Relaxed surfaces of Eu2Ir2GaC (Immm)

Miller indices refer to the conventional cell with roughly a = 4.2 Å, b = 6.6 Å, c = 9.1 Å. A slab's termination, or an adsorbate's site, needn't be the most stable one. Unless it was free, the lattice is the bulk crystal's, which may come from another functional.

A (112) slab (4 C, 8 Eu, 4 Ga and 8 Ir atoms, net moment 55 μB), relaxed in r2SCAN:
24
Lattice="5.9638 0 0 -2.0971 7.4669 0 0 0 25.4033" pbc="T T F"
Ir -1.402 6.453 8.04
Eu 3.631 3.369 8.151
Ga 0.695 1.372 8.615
C -0.365 5.026 8.55
Eu 1.737 6.799 8.865
Ir 0.716 3.751 9.336
Ir 2.311 1.801 10.479
Eu -0.918 6.151 10.98
C 3.286 0.428 11.287
Ga 2.254 4.176 11.281
Eu 5.317 2.192 11.643
Ir 2.184 6.54 12.105
Ir 3.708 4.527 13.298
Eu 2.672 1.407 13.76
C 4.703 3.172 14.116
Ga 3.638 6.89 14.122
Eu 0.846 4.915 14.424
Ir -0.286 1.798 14.924
Ir -0.788 7.316 16.068
Eu 4.155 4.268 16.538
Ga 1.331 2.227 16.788
C 0.293 6.041 16.853
Eu 4.358 0.231 17.252
Ir 1.33 4.614 17.364

A (001) slab (3 C, 6 Eu, 3 Ga and 6 Ir atoms, net moment 41.3 μB), relaxed in r2SCAN:
18
Lattice="4.1916 0 0 0 6.5255 0 0 0 27.9842" pbc="T T F"
Eu 0 0 7.899
Ga 0 3.263 9.308
Ir 2.096 1.868 9.45
Ir 2.096 4.657 9.45
C 2.096 0 9.512
Eu 0 0 11.24
Eu 2.096 3.263 12.225
Ga 2.096 0 13.992
Ir 0 1.397 13.992
C 0 3.263 13.992
Ir 0 5.129 13.992
Eu 2.096 3.263 15.76
Eu 0 0 16.744
C 2.096 0 18.472
Ir 2.096 1.868 18.535
Ir 2.096 4.657 18.535
Ga 0 3.263 18.676
Eu 0 0 20.086

A (101) slab (6 C, 12 Eu, 6 Ga and 12 Ir atoms, net moment 82.4 μB), relaxed in r2SCAN:
36
Lattice="6.5255 0 0 0 9.9841 0 0 0 26.8729" pbc="T T F"
Ga 3.263 5.734 7.884
Eu 0 4.242 8.426
Eu 3.263 9.261 8.516
C 3.263 1.702 9.546
C 0 6.683 9.529
Ir 1.397 1.723 9.721
Ir 5.128 1.723 9.721
Ir 1.851 6.692 9.669
Ir 4.674 6.692 9.669
Eu 0 9.178 10.739
Eu 3.263 4.151 10.808
Ga 3.263 7.615 11.509
Ga 0 2.639 11.581
Eu 3.263 1.054 12.234
Eu 0 6.047 12.243
C 0 8.533 13.411
Ir 1.867 8.504 13.399
Ir 4.658 8.504 13.399
Ir 1.395 3.527 13.474
C 3.263 3.498 13.462
Ir 5.13 3.527 13.474
Eu 0 0.992 14.639
Eu 3.263 5.984 14.63
Ga 3.263 9.392 15.292
Ga 0 4.416 15.364
Eu 3.263 2.853 16.133
Eu 0 7.88 16.065
Ir 1.865 0.324 17.151
Ir 4.66 0.324 17.151
Ir 1.411 5.339 17.204
Ir 5.114 5.339 17.204
C 0 0.345 17.327
C 3.263 5.348 17.344
Eu 0 2.77 18.357
Eu 3.263 7.789 18.446
Ga 0 6.297 18.989

A (011) slab (4 C, 8 Eu, 4 Ga and 8 Ir atoms, net moment 56.3 μB), relaxed in r2SCAN:
24
Lattice="4.1916 0 0 0 11.1668 0 0 0 26.0508" pbc="T T F"
Ga 0 1.655 7.921
Ir 2.096 1.004 8.888
Ir 0 6.437 9.021
Eu 2.096 4.07 9.161
Eu 0 9.612 9.319
C 2.096 11.015 10.341
C 0 5.352 10.45
Eu 2.096 6.828 11.334
Eu 0 1.274 11.391
Ir 2.096 9.913 11.844
Ir 0 4.312 11.96
Ga 0 9.123 12.952
Ga 2.096 3.541 13.098
Ir 2.096 8.351 14.091
Ir 0 2.751 14.207
Eu 2.096 0.223 14.66
Eu 0 5.835 14.717
C 2.096 7.311 15.601
C 0 1.648 15.71
Eu 2.096 3.052 16.732
Eu 0 8.594 16.889
Ir 2.096 6.226 17.03
Ir 0 0.493 17.163
Ga 2.096 11.008 18.13

A (101) slab (3 C, 6 Eu, 3 Ga and 6 Ir atoms, net moment 41.3 μB), relaxed in r2SCAN with the first 6 atoms held:
18
Lattice="5.9638 0 0 -2.3936 5.4623 0 0 0 26.146" pbc="T T F"
Ga 3.754 1.444 11.534
Eu 0.891 3.316 12.261
Ir 2.255 0.759 13.436
Ir 3.78 3.092 13.436
C -1.161 4.657 13.436
Eu 5.145 0.535 14.612
Ga 5.292 0.439 7.892
Eu 2.343 2.366 8.408
C 0.339 3.677 9.562
Ir -0.687 2.132 9.688
Ir 1.342 5.236 9.688
Eu -1.726 5.026 10.785
Ga 2.261 2.42 15.316
Eu -0.636 4.313 16.109
Ir 0.718 1.758 17.169
Ir 2.248 4.099 17.169
C 5.644 0.209 17.337
Eu 3.596 1.548 18.327
